Relaxed structures: Cmc21 SrBi2Ta2O9(110) on P63/mmc Al5C3N(0001)

1 cell of SrBi2Ta2O9(110) on 8 of Al5C3N(0001), with [001] along [1-100]; the film is strained by +4.8% and +4.3% in the plane and −2.1% along its normal. The learned potential PET-MAD placed the film on the substrate, for up to three pairs of terminations. DFT then relaxed up to 6 Å on each side of the interface, with the rest of the substrate held and the rest of the film rigid, and the same atoms of each slab alone.

The interface (80 Al, 16 Bi, 48 C, 16 N, 72 O, 8 Sr and 16 Ta atoms), relaxed in r2SCAN+rVV10:
256
Lattice="0 5.7543 0 -13.289 0 0 0 0 56" pbc="T T F"
N -11.626 2.874 7.087
N -8.303 2.874 7.087
N -4.981 2.874 7.087
N -1.659 2.874 7.087
N -13.287 5.751 7.087
N -9.965 5.751 7.087
N -6.642 5.751 7.087
N -3.32 5.751 7.087
Al -11.627 0.956 7.226
Al -8.304 0.956 7.226
Al -4.982 0.956 7.226
Al -1.66 0.956 7.226
Al -13.288 3.833 7.226
Al -9.965 3.833 7.226
Al -6.643 3.833 7.226
Al -3.321 3.833 7.226
Al -11.627 2.873 9.117
Al -8.304 2.873 9.117
Al -4.982 2.873 9.117
Al -1.66 2.873 9.117
Al -13.288 5.75 9.117
Al -9.965 5.75 9.117
Al -6.643 5.75 9.117
Al -3.321 5.75 9.117
C -11.626 0.955 9.437
C -8.303 0.955 9.437
C -4.981 0.955 9.437
C -1.659 0.955 9.437
C -13.287 3.832 9.437
C -9.965 3.832 9.437
C -6.642 3.832 9.437
C -3.32 3.832 9.437
Al -11.628 0.959 11.349
Al -8.305 0.959 11.349
Al -4.983 0.959 11.349
Al -1.661 0.959 11.349
Al -9.966 3.836 11.349
Al -6.644 3.836 11.349
Al -3.322 3.836 11.349
Al 0 3.836 11.349
C -9.967 0 12.339
C -6.645 0 12.339
C -3.322 0 12.339
C 0 0 12.339
C -11.628 2.877 12.339
C -8.306 2.877 12.339
C -4.983 2.877 12.339
C -1.661 2.877 12.339
Al -9.967 1.918 13.331
Al -6.645 1.918 13.331
Al -3.322 1.918 13.331
Al 0 1.918 13.331
Al -11.628 4.795 13.331
Al -8.306 4.795 13.331
Al -4.983 4.795 13.331
Al -1.661 4.795 13.331
C -9.967 1.918 15.246
C -6.645 1.918 15.246
C -3.322 1.918 15.246
C 0 1.918 15.246
C -11.628 4.795 15.246
C -8.306 4.795 15.246
C -4.983 4.795 15.246
C -1.661 4.795 15.246
Al -9.967 0 15.538
Al -6.645 0 15.538
Al -3.322 0 15.538
Al 0 0 15.538
Al -11.628 2.877 15.538
Al -8.306 2.877 15.538
Al -4.983 2.877 15.538
Al -1.661 2.877 15.538
N -9.967 0 17.529
N -6.645 0 17.529
N -3.322 0 17.529
N 0 0 17.529
Al -9.967 1.918 17.529
Al -6.645 1.918 17.529
Al -3.322 1.918 17.529
Al 0 1.918 17.529
N -11.628 2.877 17.529
N -8.306 2.877 17.529
N -4.983 2.877 17.529
N -1.661 2.877 17.529
Al -11.628 4.795 17.529
Al -8.306 4.795 17.529
Al -4.983 4.795 17.529
Al -1.661 4.795 17.529
Al -9.967 0 19.519
Al -6.645 0 19.519
Al -3.322 0 19.519
Al 0 0 19.519
Al -11.628 2.877 19.519
Al -8.306 2.877 19.519
Al -4.983 2.877 19.519
Al -1.661 2.877 19.519
C -9.967 1.918 19.811
C -6.645 1.918 19.811
C -3.322 1.918 19.811
C 0 1.918 19.811
C -11.628 4.795 19.811
C -8.306 4.795 19.811
C -4.983 4.795 19.811
C -1.661 4.795 19.811
Al -10.011 1.915 21.706
Al -6.651 1.895 21.721
Al -3.259 1.912 21.712
Al -11.652 4.8 21.735
Al -8.316 4.795 21.726
Al -4.99 4.786 21.728
Al -1.62 4.787 21.744
Al -0.011 1.953 21.751
C -9.985 0.008 22.667
C -3.3 0.001 22.678
C -11.64 2.894 22.722
C -8.303 2.864 22.682
C -4.998 2.883 22.682
C -1.64 2.877 22.76
C -6.654 5.725 22.807
C -0.001 5.734 22.776
Al -11.636 0.98 23.737
Al -8.45 1.009 23.666
Al -4.839 1.031 23.652
Al -6.673 3.725 23.697
Al -9.965 3.825 23.698
Al -3.345 3.846 23.693
Al -1.67 0.906 23.775
Al -13.21 3.841 23.868
Al -6.634 0.095 25.294
C -4.994 0.976 25.536
C -8.318 0.921 25.582
C -11.586 0.975 25.629
C -9.898 3.831 25.573
C -3.358 3.813 25.581
C -1.733 0.942 25.708
C -6.661 3.833 25.672
Al -1.718 2.874 25.79
C -13.269 3.791 25.893
Al -9.975 5.716 25.902
Al -13.268 0.1 26.076
Al -8.393 2.764 26.136
Al -4.936 2.814 26.097
Al -3.429 5.693 26.062
Al -11.46 2.856 26.165
Bi -6.84 4.636 27.748
O -13.277 0.024 27.853
O -3.744 5.499 27.918
O -8.115 2.936 28.046
O -5.07 3.061 28.034
O -11.331 3.409 27.969
Ta -13.032 3.97 28.317
Sr -1.907 1.136 28.653
O -8.825 0.136 28.8
O -1.857 3.688 28.754
Ta -3.709 3.993 29.026
Bi -7.442 1.54 29.607
O -13.132 2.214 29.566
O -12.728 4.896 30.035
O -3.653 2.249 30.286
Bi -9.819 4.736 30.331
O -3.851 5.046 30.579
Ta -12.691 0.975 30.931
O -10.783 0.9 30.978
O -1.519 0.734 31.148
O -8.37 2.776 31.054
Sr -1.378 3.907 31.445
O -8.136 5.693 31.443
Ta -3.488 1.008 31.764
O -12.809 2.401 32.276
O -5.269 0.845 32.445
O -12.774 5.346 32.495
Bi -6.521 4.597 32.571
Bi -9.186 1.748 32.762
O -10.358 3.733 32.801
O -2.897 2.418 32.959
O -2.878 5.329 33.152
Ta -12.099 3.891 33.547
O -7.465 2.746 33.856
Sr -0.874 1.054 33.992
O -0.831 3.783 34.203
O -7.398 5.64 34.154
O -4.864 3.786 34.511
Ta -2.967 3.867 34.458
O -11.797 2.306 34.798
Bi -5.943 1.582 34.857
O -11.779 5.184 34.944
O -2.665 2.281 35.691
Bi -8.381 4.413 35.826
O -2.624 5.151 35.899
O -9.547 0.846 36.132
Ta -11.41 1.013 36.2
O -0.319 0.907 36.458
O -6.97 2.706 36.522
Sr -0.228 3.931 36.666
O -6.893 5.594 36.84
Ta -2.285 0.99 37.103
O -11.539 2.414 37.539
O -11.508 5.296 37.642
O -4.051 0.884 37.864
Bi -5.193 4.512 37.884
Bi -7.817 1.571 38.116
O -9.094 3.731 38.089
O -1.662 2.453 38.278
O -1.614 5.329 38.438
Ta -10.835 3.891 38.834
O -6.2 2.746 39.143
Sr -12.899 1.054 39.278
O -6.134 5.64 39.44
O -12.856 3.783 39.49
Ta -1.703 3.867 39.745
O -3.599 3.786 39.797
Bi -4.678 1.582 40.144
O -10.533 2.306 40.084
O -10.514 5.184 40.231
O -1.4 2.281 40.978
Bi -7.117 4.413 41.112
O -1.359 5.151 41.185
O -8.283 0.846 41.418
Ta -10.146 1.013 41.487
O -12.343 0.907 41.745
O -5.705 2.706 41.808
Sr -12.253 3.931 41.953
O -5.629 5.594 42.126
Ta -1.02 0.99 42.389
O -10.275 2.414 42.826
O -10.243 5.296 42.928
O -2.787 0.884 43.151
Bi -3.928 4.512 43.17
Bi -6.764 1.658 43.297
O -7.827 3.654 43.26
O -0.352 2.479 43.56
O -0.281 5.349 43.776
Ta -9.571 3.922 44.194
O -5.077 2.908 44.421
Sr -11.565 1.04 44.572
O -4.905 5.574 44.803
O -11.449 3.814 44.913
O -2.316 3.804 45.036
Ta -0.488 3.874 44.997
O -9.127 2.184 45.222
O -8.894 5.12 45.421
Bi -3.647 1.539 45.542
Bi -6.136 4.186 46.07
O -13.263 2.293 46.17
O -0.16 4.995 46.65
Ta -9.095 1.178 46.85
O -5.286 2.17 46.883
O -10.787 0.453 46.999
Ta -0.564 0.999 47.422
Sr -11.386 3.744 47.538
O -7.5 0.343 47.59
O -2.372 1.218 47.591
O -4.905 5.013 47.586
O -9.283 2.62 47.931
Bi -5.702 0.896 48.492
O -12.962 1.531 48.865

The strained slab of Cmc21 SrBi2Ta2O9(110) alone (16 Bi, 72 O, 8 Sr and 16 Ta atoms), relaxed in r2SCAN+rVV10:
112
Lattice="0 5.7543 0 -13.289 0 0 0 0 35.84" pbc="T T F"
O -13.205 3.82 6.917
Bi -7.485 3.83 7.472
O -3.948 5.688 8.108
O -8.203 2.162 8.38
O -5.642 3.341 8.357
Ta -12.504 3.899 8.525
O -10.67 4.056 8.464
Sr -1.888 1.188 8.552
O -2.338 3.574 8.941
Ta -4.076 4.193 9.117
O -7.875 5.097 9.081
O -13.028 2.335 9.518
O -13.18 5.402 9.523
Bi -6.958 1.345 9.876
O -4.129 2.242 10.446
Bi -9.476 4.454 10.449
O -4.108 5.085 10.796
O -10.827 0.891 10.877
Ta -12.636 1 10.961
O -1.696 0.913 11.072
O -8.146 2.739 11.163
Sr -1.55 3.95 11.366
O -7.983 0.088 11.544
Ta -3.563 1.078 11.772
O -12.862 2.424 12.252
O -12.819 5.292 12.314
O -5.316 0.87 12.686
Bi -6.319 4.603 12.685
Bi -9.024 1.647 12.829
O -10.399 3.738 12.83
O -2.915 2.468 12.999
O -2.887 5.336 13.172
Ta -12.108 3.898 13.567
O -7.474 2.753 13.877
Sr -0.883 1.061 14.012
O -0.841 3.79 14.223
O -7.408 5.647 14.174
O -4.873 3.793 14.531
Ta -2.977 3.874 14.478
O -11.807 2.313 14.818
Bi -5.952 1.589 14.877
O -11.788 5.191 14.965
O -2.674 2.288 15.712
Bi -8.39 4.42 15.846
O -2.633 5.158 15.919
O -9.556 0.853 16.152
Ta -11.419 1.02 16.22
O -0.328 0.914 16.478
O -6.979 2.713 16.542
Sr -0.237 3.938 16.686
O -6.903 5.601 16.86
Ta -2.294 0.997 17.123
O -11.549 2.421 17.559
O -11.517 5.303 17.662
O -4.061 0.891 17.884
Bi -5.202 4.519 17.904
Bi -7.826 1.577 18.136
O -9.103 3.738 18.109
O -1.671 2.46 18.298
O -1.623 5.336 18.459
Ta -10.844 3.898 18.854
O -6.21 2.753 19.163
Sr -12.908 1.061 19.298
O -12.865 3.79 19.51
O -6.143 5.647 19.46
O -3.608 3.793 19.818
Ta -1.712 3.874 19.765
O -10.542 2.313 20.105
Bi -4.688 1.589 20.164
O -10.524 5.191 20.251
O -1.409 2.288 20.998
Bi -7.126 4.42 21.133
O -1.369 5.158 21.206
O -8.292 0.853 21.439
Ta -10.155 1.02 21.507
O -12.352 0.914 21.765
O -5.714 2.713 21.829
Sr -12.262 3.938 21.973
O -5.638 5.601 22.146
Ta -1.029 0.997 22.409
O -10.284 2.421 22.846
O -10.252 5.303 22.948
O -2.796 0.891 23.171
Bi -3.937 4.519 23.19
Bi -6.773 1.665 23.317
O -7.836 3.66 23.28
O -0.361 2.486 23.58
O -0.29 5.356 23.796
Ta -9.58 3.929 24.215
O -5.086 2.914 24.441
Sr -11.574 1.047 24.593
O -4.914 5.581 24.824
O -11.458 3.821 24.933
Ta -0.497 3.88 25.017
O -2.325 3.811 25.056
O -9.137 2.191 25.242
O -8.903 5.127 25.442
Bi -3.656 1.546 25.562
Bi -6.145 4.193 26.09
O -13.272 2.3 26.191
O -0.17 5.002 26.67
Ta -9.104 1.185 26.87
O -5.295 2.177 26.903
O -10.796 0.459 27.02
Ta -0.573 1.006 27.442
O -7.509 0.35 27.61
O -2.381 1.225 27.611
Sr -11.395 3.751 27.558
O -4.914 5.019 27.606
O -9.293 2.627 27.951
Bi -5.711 0.903 28.513
O -12.971 1.538 28.885
